Relaxed surfaces of ZnMgSb4 (P41)

Miller indices refer to the conventional cell with roughly a = 6.1 Å, c = 21.6 Å. A slab's termination, or an adsorbate's site, needn't be the most stable one. Unless it was free, the lattice is the bulk crystal's, which may come from another functional.

A (001) slab (4 Mg, 16 Sb and 4 Zn atoms), relaxed in r2SCAN with the first 12 atoms held:
24
Lattice="6.0887 0 0 0 6.0887 0 0 0 33.7906" pbc="T T F"
Zn 5.221 0.974 12.613
Sb 1.062 5.209 12.585
Sb 0.058 3.058 14.074
Sb 3.203 0.183 14.154
Mg 2.142 2.24 15.781
Sb 4.183 4.214 15.771
Sb 0.88 1.062 18.01
Zn 5.114 5.221 18.038
Sb 3.03 0.058 19.499
Sb 5.905 3.203 19.579
Mg 3.849 2.142 21.206
Sb 1.875 4.183 21.195
Sb 5.044 4.876 6.942
Zn 0.705 0.592 7.715
Sb 3.102 5.983 8.637
Sb 0.113 2.949 8.74
Mg 2.225 3.938 10.348
Sb 4.188 1.891 10.356
Sb 5.031 0.895 23.438
Zn 0.879 5.137 23.454
Sb 0.025 3.004 24.942
Sb 2.864 5.962 25.015
Mg 3.629 3.496 26.096
Sb 1.68 1.642 26.823

A (100) slab (8 Mg, 32 Sb and 8 Zn atoms), relaxed in r2SCAN with the first 20 atoms held:
48
Lattice="6.0887 0 0 0 21.6998 0 0 0 26.5254" pbc="T T F"
Sb 1.062 11.977 11.098
Zn 5.114 17.43 11.086
Zn 0.868 1.155 11.193
Sb 5.209 6.552 11.281
Sb 4.183 15.163 12.093
Sb 1.875 20.588 12.124
Mg 2.24 9.748 12.36
Mg 3.947 4.323 12.458
Sb 5.905 18.971 13.104
Sb 0.058 13.467 13.249
Sb 6.03 2.617 13.277
Sb 0.183 8.121 13.421
Mg 2.142 15.173 14.067
Mg 3.849 20.598 14.166
Sb 1.906 4.313 14.432
Sb 4.214 9.738 14.402
Sb 0.88 17.402 15.245
Zn 5.221 12.005 15.333
Sb 5.027 1.127 15.427
Zn 0.974 6.58 15.439
Sb 4.305 13.632 7.808
Sb 5.695 9.26 7.955
Sb 1.943 7.708 8.092
Sb 1.076 3.349 8.281
Zn 5.618 11.691 8.933
Sb 0.521 18.05 8.867
Mg 4.97 20.342 8.997
Sb 5.195 1.449 9.217
Mg 6.086 15.294 9.231
Zn 0.799 5.734 9.392
Sb 2.597 14.132 9.986
Sb 3.788 8.668 10.064
Sb 2.891 18.833 10.173
Sb 2.904 2.687 10.365
Sb 3.185 13.537 16.161
Sb 3.198 7.983 16.353
Sb 3.492 3.283 16.54
Sb 2.301 19.517 16.461
Zn 5.289 16.584 17.134
Mg 0.003 4.445 17.295
Sb 0.893 12.299 17.308
Mg 1.118 9.492 17.528
Zn 0.471 0.841 17.593
Sb 5.568 7.2 17.659
Sb 5.012 14.199 18.244
Sb 4.146 18.558 18.433
Sb 0.394 20.11 18.571
Sb 1.784 2.782 18.718

A (103) slab (12 Mg, 48 Sb and 12 Zn atoms), relaxed in r2SCAN with the first 26 atoms held:
72
Lattice="6.0887 0 0 0 28.3643 0 0 0 28.0771" pbc="T T F"
Sb 3.03 14.49 11.601
Sb 0.183 0.229 11.818
Mg 2.24 2.158 12.054
Mg 2.142 9.129 12.195
Zn 0.974 26.115 12.369
Sb 1.062 4.676 12.524
Sb 3.203 6.56 12.721
Sb 6.03 20.555 12.821
Mg 3.947 22.387 13.294
Sb 5.027 18.03 13.507
Sb 4.214 0.835 13.609
Sb 5.209 24.851 13.828
Sb 5.905 12.655 13.905
Sb 3.058 26.637 14.019
Sb 1.875 14.523 14.196
Sb 0.88 10.076 14.532
Sb 1.906 21.108 14.797
Zn 0.868 16.858 14.943
Sb 0.058 4.43 15.128
Sb 4.183 6.472 15.337
Sb 2.886 18.546 15.331
Zn 5.221 1.97 15.782
Mg 3.849 13.216 15.764
Zn 5.114 8.855 16.026
Sb 3.03 10.569 16.259
Sb 0.183 24.673 16.476
Sb 5.987 4.269 6.766
Sb 1.036 8.704 7.795
Mg 1.808 5.983 7.9
Sb 3.429 10.32 7.893
Sb 0.108 24.532 7.873
Zn 0.837 2.295 8.104
Sb 4.832 22.158 8.505
Mg 1.94 12.446 8.674
Sb 4.242 4.853 8.9
Mg 4.272 26.169 9.021
Sb 5.235 0.476 9.143
Sb 5.92 17.04 9.208
Sb 3.13 2.293 9.409
Zn 0.779 21.323 9.88
Sb 0.646 14.397 10.079
Sb 1.853 25.169 10.071
Sb 0.138 8.355 10.422
Sb 1.424 18.855 10.532
Sb 4.188 10.37 10.617
Sb 2.935 22.647 10.628
Zn 5.232 5.926 11.105
Mg 3.74 17.201 11.131
Zn 5.094 12.723 11.385
Mg 2.169 26.693 16.672
Mg 2.155 5.169 16.858
Zn 0.844 22.169 17.022
Sb 1.092 0.842 17.217
Sb 3.3 2.649 17.462
Sb 0.009 16.664 17.489
Sb 4.827 20.865 17.874
Sb 5.026 14.154 18.116
Mg 3.819 18.216 18.08
Sb 4.026 25.093 18.094
Sb 5.925 8.69 18.543
Sb 1.858 10.604 18.867
Sb 2.932 22.535 18.865
Zn 1.198 13.213 19.09
Sb 0.84 6.077 19.181
Zn 5.264 26.957 19.357
Sb 1.786 17.106 19.676
Sb 0.396 0.754 19.955
Mg 3.544 8.659 20.022
Sb 4.097 2.351 20.123
Zn 4.646 4.946 20.092
Sb 3.078 14.666 20.193
Sb 2.728 6.348 21.258

A (104) slab (12 Mg, 48 Sb and 12 Zn atoms), relaxed in r2SCAN with the first 24 atoms held:
72
Lattice="6.0887 0 0 0 32.6196 0 0 0 24.6735" pbc="T T F"
Sb 5.905 5.92 11.21
Sb 0.058 30.224 11.247
Sb 6.03 13.893 11.266
Sb 0.183 21.993 11.421
Sb 0.88 3.278 11.463
Zn 5.221 27.695 11.542
Sb 5.027 11.296 11.585
Zn 0.974 19.461 11.613
Sb 4.183 32.215 11.745
Sb 1.875 7.727 11.765
Mg 2.24 23.868 11.93
Mg 3.947 15.639 11.995
Zn 5.114 1.855 12.768
Zn 0.868 9.931 12.839
Sb 1.062 26.293 12.755
Sb 5.209 18.001 12.876
Mg 3.849 6.21 13.131
Mg 2.142 30.748 13.066
Sb 3.03 3.519 13.243
Sb 3.203 28.13 13.219
Sb 1.906 14.159 13.301
Sb 3.058 19.742 13.32
Sb 4.214 22.336 13.281
Sb 2.886 11.546 13.463
Sb 5.887 26.643 6.932
Sb 0.17 2.454 7.042
Sb 0.081 18.446 6.97
Sb 5.951 10.667 7.209
Sb 0.92 8.004 7.318
Sb 4.822 15.999 7.302
Zn 5.478 0.176 8.035
Zn 0.796 24.528 8.021
Sb 4.516 4.186 8.211
Mg 1.787 28.046 8.248
Mg 4.252 19.919 8.315
Sb 1.465 12.408 8.528
Zn 0.708 14.912 8.612
Zn 5.194 6.664 8.661
Sb 1.063 30.803 8.677
Sb 5.212 22.576 8.809
Mg 2.197 2.772 9.024
Mg 3.764 10.835 9.107
Sb 3.122 0.082 9.216
Sb 3.001 8.135 9.19
Sb 1.838 18.788 9.219
Sb 4.222 26.948 9.205
Sb 3.099 24.344 9.32
Sb 2.882 16.2 9.418
Sb 5.928 1.392 15.251
Sb 0.004 9.4 15.345
Sb 6.067 25.705 15.277
Sb 0.128 17.519 15.507
Sb 0.911 31.374 15.512
Sb 5.033 6.819 15.586
Zn 0.712 14.944 15.561
Zn 5.343 23.073 15.574
Sb 1.874 3.224 15.835
Sb 4.209 27.792 15.814
Mg 2.343 19.198 16.03
Mg 3.8 10.873 16.121
Sb 1.461 21.86 16.275
Zn 1.199 5.769 16.424
Sb 4.818 13.497 16.421
Zn 4.69 30.413 16.362
Mg 2.461 25.727 16.552
Mg 3.559 1.158 16.756
Sb 2.949 15.221 17.236
Sb 4.253 17.716 17.474
Sb 3.436 23.306 17.458
Sb 1.795 9.509 17.557
Sb 3.088 7.02 17.721
Sb 2.679 31.352 17.736
